Relaxed crystal structures

CsLiUF8 (I-4), relaxed in r2SCAN:
{"group": "I-4", "cell": {"a": 5.205, "c": 14.427}, "sites": [["Cs", "2a", 0, 0, 0], ["Li", "2c", 0, 0.5, 0.25], ["U", "2d", 0, 0.5, 0.75], ["F", "8g", 0.1515, 0.2834, 0.6398], ["F", "8g", 0.1898, 0.7753, 0.1941]]}

Li2ZnF4 (C2/m), relaxed in r2SCAN:
{"group": "C2/m", "cell": {"a": 10.639, "b": 3.148, "c": 4.928, "beta": 106.27}, "sites": [["Li", "4i", 0.3456, 0, 0.4589], ["Zn", "2a", 0, 0, 0], ["F", "4i", 0.157, 0, 0.338], ["F", "4i", 0.4336, 0, 0.1902]]}

Li2ZnF4 (P4122), relaxed in PBE0:
{"group": "P4_122", "cell": {"a": 5.919, "c": 8.348}, "sites": [["Li", "4a", 0, 0.223, 0], ["Zn", "4b", 0.5, 0.2314, 0], ["Li", "4c", 0.2496, 0.2496, 0.375], ["F", "8d", 0.992, 0.7508, 0.2588], ["F", "8d", 0.5196, 0.2532, 0.2437]]}

Li2HgHfF8 (I-4), relaxed in r2SCAN:
{"group": "I-4", "cell": {"a": 5.107, "c": 10.688}, "sites": [["Li", "2a", 0, 0, 0], ["Li", "2c", 0, 0.5, 0.25], ["Hg", "2b", 0, 0, 0.5], ["Hf", "2d", 0, 0.5, 0.75], ["F", "8g", 0.1434, 0.2868, 0.9099], ["F", "8g", 0.1877, 0.7841, 0.3171]]}

Li2CaHfF8 (I-4), relaxed in r2SCAN:
{"group": "I-4", "cell": {"a": 5.09, "c": 10.495}, "sites": [["Li", "2a", 0, 0, 0], ["Li", "2c", 0, 0.5, 0.25], ["Ca", "2b", 0, 0, 0.5], ["Hf", "2d", 0, 0.5, 0.75], ["F", "8g", 0.1468, 0.2875, 0.9112], ["F", "8g", 0.1844, 0.7856, 0.3203]]}
